Relaxed structures from a DFT study of Mg on Si's site next to a vacancy of Si in SiC (P63mc); 4H polytype, on the quasi-cubic site of Si and the quasi-cubic site of Si

They can include metastable forms, forms that only their symmetry keeps from distorting, and reference structures, such as a clean host or a free molecule. Many lattices were held, and may come from another functional. Learned potentials proposed many of the starting structures, and made any amorphous part.

A supercell with the defect (80 C, 1 Mg and 78 Si atoms, charge +1, net moment 3 μB), relaxed in HSE06:
159
Lattice="-6.1558 10.6622 0 7.6948 -2.6655 -10.0772 -12.3116 -5.3311 0" pbc="T T T"
Si -0.045 -5.317 -10.051
Si -4.594 -2.652 -10.072
Si 1.573 -2.664 -10.058
Si -1.537 -2.639 -10.075
Si 0.109 -0.05 -10.057
Si -2.952 0.061 -10.054
Si 4.584 2.642 -10.076
Si -7.717 2.675 -10.064
Si 3.036 5.317 -10.069
Si -6.432 -0.142 -9.965
Si -1.492 2.53 -10.046
C -6.155 -5.329 -8.196
C -3.079 -5.331 -8.192
C -7.699 -2.663 -8.197
C -4.611 -2.659 -8.197
C -1.537 -2.662 -8.189
C 1.552 -2.678 -8.18
C 4.617 -2.681 -8.197
C -9.239 0.001 -8.187
C -6.142 0.009 -8.186
C -3.067 0.012 -8.182
C 0.027 -0.015 -8.176
C 3.084 -0.006 -8.196
C -10.778 2.662 -8.191
C -7.703 2.666 -8.188
C -1.534 2.65 -8.178
C 1.538 2.663 -8.19
C -6.162 5.329 -8.177
C -0.007 5.324 -8.185
C -3.093 5.302 -8.056
C -4.616 2.668 -7.946
Si -4.619 -6.222 -7.571
Si -3.074 -3.556 -7.559
Si 0.005 -3.555 -7.556
Si -6.154 -3.55 -7.578
Si -4.592 -0.898 -7.557
Si -1.521 -0.892 -7.552
Si 4.613 -0.907 -7.581
Si -9.246 1.781 -7.556
Si 3.07 1.766 -7.565
Si -7.699 4.446 -7.552
Si 1.522 4.44 -7.554
Si -3.068 7.073 -7.554
Si -0.009 7.101 -7.56
Si -7.73 -0.903 -7.541
Si 1.555 -0.905 -7.548
Si -6.176 1.792 -7.546
Si -3.061 1.775 -7.528
Si 0.011 1.765 -7.548
Si -1.555 4.442 -7.542
Si -4.613 4.467 -7.509
C -7.711 -6.224 -5.694
C -9.241 -3.557 -5.675
C -3.081 -3.557 -5.663
C -6.162 -3.534 -5.698
C -10.773 -0.888 -5.658
C -7.699 -0.879 -5.669
C -4.614 -0.892 -5.664
C -1.539 -0.893 -5.663
C 1.535 -0.897 -5.662
C -12.311 1.779 -5.656
C -9.237 1.782 -5.663
C -6.164 1.77 -5.655
C 0.003 1.771 -5.658
C -10.781 4.448 -5.68
C -7.699 4.438 -5.66
C -6.154 7.104 -5.663
C -3.067 1.774 -5.638
C -4.636 4.445 -5.61
C -1.527 4.432 -5.639
C -3.069 7.118 -5.639
Si -6.183 -5.316 -5.124
Si -7.704 -2.662 -5.069
Si 3.068 -0.006 -5.059
Si -10.774 2.676 -5.05
Si -9.237 5.325 -5.054
Si -4.62 -2.673 -5.042
Si -1.534 -2.67 -5.043
Si -12.312 0.001 -5.034
Si -9.241 0.01 -5.038
Si -6.152 0.003 -5.046
Si -3.071 -0.001 -5.034
Si 0 -0.005 -5.038
Si -13.843 2.678 -5.039
Si -7.694 2.664 -5.038
Si -4.615 2.665 -5.033
Si -1.528 2.664 -5.024
Si 1.537 2.665 -5.04
Si -6.164 5.332 -5.021
Si -3.075 5.333 -5.04
Si -4.612 7.993 -5.038
C -12.374 5.373 -3.278
C -9.255 -5.333 -3.17
C -10.777 -2.662 -3.151
C -7.716 -2.645 -3.192
C -6.147 0.003 -3.168
C -3.079 -0.006 -3.159
C -10.761 2.691 -3.15
C -7.673 2.657 -3.156
C -9.237 5.315 -3.158
C -7.691 7.984 -3.165
C -4.623 -2.69 -3.112
C -12.308 0.013 -3.137
C -9.238 0.018 -3.148
C -0.007 -0.005 -3.149
C -13.825 2.697 -3.111
C -4.606 2.661 -3.144
C -1.532 2.664 -3.139
C -6.167 5.331 -3.133
C -3.071 5.341 -3.14
C -4.616 7.996 -3.145
Si -7.729 -4.418 -2.579
Si -6.179 -1.769 -2.564
Si -12.283 3.665 -2.59
Si -10.839 6.147 -2.622
Si -10.785 -4.442 -2.525
Si -12.31 -1.771 -2.519
Si -9.245 -1.763 -2.53
Si -3.054 -1.775 -2.509
Si -13.845 0.905 -2.534
Si -10.776 0.916 -2.522
Si -7.681 0.884 -2.524
Si -4.605 0.883 -2.523
Si -1.542 0.884 -2.515
Si -9.193 3.539 -2.517
Si -6.138 3.549 -2.519
Si -15.392 3.562 -2.541
Si -3.068 3.556 -2.526
Si -7.709 6.221 -2.52
Si -4.621 6.22 -2.524
Si -6.161 8.881 -2.522
C -11.613 4.166 -0.851
C -10.93 5.382 -0.841
C -6.34 -1.687 -0.707
C -14.043 6.331 -0.726
C -9.137 8.919 -0.685
C -10.791 -4.443 -0.626
C -12.306 -1.756 -0.624
C -9.27 -1.744 -0.63
C -13.838 0.903 -0.628
C -7.666 0.863 -0.626
C -4.6 0.882 -0.628
C -1.537 0.901 -0.622
C -10.786 0.955 -0.625
C -9.063 3.462 -0.613
C -6.103 3.549 -0.624
C -15.387 3.568 -0.632
C -3.056 3.558 -0.629
C -7.734 6.208 -0.622
C -4.627 6.22 -0.624
C -6.147 8.878 -0.625
Mg -10.794 7.741 -0.07
Si -13.838 -2.665 -0.005
Si -10.785 -2.664 -0.002
Si -3.07 -0.037 -0.014
Si -0.017 -0.005 -0.003
Si -4.587 2.655 -0.004
Si -6.17 5.319 -0.001
Si -7.715 7.998 -0.004

A supercell with the defect (80 C, 1 Mg and 78 Si atoms, charge +1, net moment 1 μB), relaxed in HSE06:
159
Lattice="-6.1558 10.6622 0 7.6948 -2.6655 -10.0772 -12.3116 -5.3311 0" pbc="T T T"
Si -3.18 -5.397 -10.059
Si -0.143 -5.309 -10.05
Si -1.556 -2.808 -10.058
Si -3.078 -0.021 -10.076
Si 3.085 0.009 -10.062
Si 6.13 0.003 -10.072
Si 1.556 2.708 -10.073
Si 0.024 5.319 -10.064
Si 1.534 7.968 -10.071
Si 4.627 -2.643 -10.042
Si 0.015 0.312 -9.964
C -6.164 -5.332 -8.182
C -3.101 -5.349 -8.171
C -7.691 -2.664 -8.191
C -4.613 -2.673 -8.198
C -1.536 -2.683 -8.185
C 4.616 -2.659 -8.168
C -9.231 0 -8.19
C -6.15 0.001 -8.194
C -3.07 0 -8.199
C 0.004 -0.008 -8.185
C 3.078 0.007 -8.185
C -10.776 2.657 -8.181
C -7.696 2.667 -8.196
C -4.612 2.677 -8.2
C -1.544 2.678 -8.195
C 1.539 2.671 -8.189
C -6.171 5.335 -8.181
C -0.003 5.331 -8.182
C -3.09 5.366 -8.076
C 1.539 -2.659 -7.941
Si -6.155 -3.554 -7.559
Si -3.092 -3.569 -7.553
Si -7.691 -0.887 -7.569
Si -4.61 -0.896 -7.58
Si -1.552 -0.904 -7.568
Si -9.232 1.775 -7.558
Si -6.149 1.789 -7.582
Si -3.083 1.786 -7.57
Si 3.084 1.784 -7.556
Si -4.607 4.459 -7.556
Si -1.568 4.469 -7.56
Si 1.539 4.453 -7.553
Si -4.633 -6.232 -7.543
Si -0.012 -3.568 -7.531
Si 1.558 -0.872 -7.536
Si 4.615 -0.887 -7.543
Si -0.01 1.821 -7.541
Si -7.707 4.431 -7.549
Si -3.062 7.095 -7.512
Si -0.001 7.106 -7.547
C -7.699 -6.216 -5.656
C -9.237 -3.551 -5.665
C -6.156 -3.552 -5.66
C -3.085 -3.558 -5.654
C -10.771 -0.893 -5.661
C -7.687 -0.887 -5.68
C -4.598 -0.898 -5.698
C -1.53 -0.897 -5.681
C -12.311 1.774 -5.652
C -9.231 1.77 -5.657
C -6.15 1.791 -5.696
C -3.078 1.781 -5.677
C -0.007 1.774 -5.664
C -10.78 4.435 -5.653
C -7.697 4.429 -5.652
C -4.626 4.446 -5.656
C -1.531 4.44 -5.653
C 1.539 -0.872 -5.642
C -6.161 7.097 -5.638
C -3.066 7.124 -5.614
Si -7.698 -2.661 -5.054
Si -6.128 0.013 -5.126
Si -3.067 0.002 -5.073
Si -4.616 2.677 -5.059
Si -9.229 -5.324 -5.027
Si -6.16 -5.333 -5.038
Si -4.621 -2.659 -5.04
Si -1.538 -2.672 -5.044
Si -12.31 -0.003 -5.033
Si -9.227 -0.009 -5.049
Si -0.003 -0.001 -5.036
Si -7.687 2.648 -5.041
Si -13.844 2.672 -5.02
Si -10.771 2.66 -5.034
Si -1.546 2.671 -5.041
Si 1.535 2.663 -5.042
Si -9.235 5.322 -5.041
Si -6.156 5.322 -5.03
Si -3.074 5.335 -5.042
Si -4.612 8.001 -5.031
C -6.091 0.028 -3.279
C -10.793 -2.683 -3.159
C -7.706 -2.659 -3.159
C -3.058 0.002 -3.192
C -0.004 -0.009 -3.151
C -4.61 2.678 -3.17
C -1.544 2.66 -3.152
C -12.316 5.327 -3.16
C -9.222 5.319 -3.161
C -7.688 7.986 -3.162
C -9.228 -5.326 -3.14
C -4.631 -2.656 -3.106
C -12.297 -0.005 -3.141
C -9.221 -0.025 -3.149
C -7.679 2.627 -3.116
C -13.838 2.667 -3.137
C -10.762 2.658 -3.14
C -6.152 5.324 -3.14
C -3.069 5.331 -3.146
C -4.614 7.998 -3.142
Si -3.053 -1.765 -2.558
Si -6.185 -1.688 -2.623
Si -7.615 0.808 -2.592
Si -4.583 0.901 -2.577
Si -10.78 -4.456 -2.519
Si -7.682 -4.435 -2.522
Si -12.322 -1.786 -2.521
Si -9.268 -1.806 -2.517
Si -13.839 0.888 -2.52
Si -10.751 0.88 -2.52
Si -1.535 0.885 -2.526
Si -9.22 3.541 -2.535
Si -6.145 3.549 -2.539
Si -15.38 3.555 -2.518
Si -12.304 3.554 -2.513
Si -3.075 3.558 -2.525
Si -10.773 6.188 -2.517
Si -7.693 6.215 -2.529
Si -4.605 6.22 -2.525
Si -6.152 8.879 -2.521
C -7.512 -0.028 -0.851
C -6.798 -1.226 -0.838
C -2.892 -1.665 -0.701
C -4.441 0.993 -0.72
C -10.779 6.108 -0.692
C -10.795 -4.482 -0.624
C -9.399 -1.88 -0.613
C -12.352 -1.79 -0.626
C -13.832 0.883 -0.624
C -10.715 0.869 -0.623
C -1.52 0.893 -0.625
C -12.307 3.536 -0.62
C -9.221 3.52 -0.634
C -15.371 3.56 -0.623
C -6.143 3.555 -0.631
C -3.086 3.565 -0.624
C -7.691 6.217 -0.628
C -4.598 6.223 -0.625
C -13.83 6.256 -0.626
C -6.139 8.87 -0.624
Mg -10.978 8.144 -0.093
Si -15.374 0.003 -0.001
Si -12.299 -0.016 -0.007
Si -16.91 2.67 0
Si -13.842 2.658 -0.004
Si -15.387 5.337 -0.005
Si -12.293 5.328 -0.011
Si -9.259 5.385 -0.002
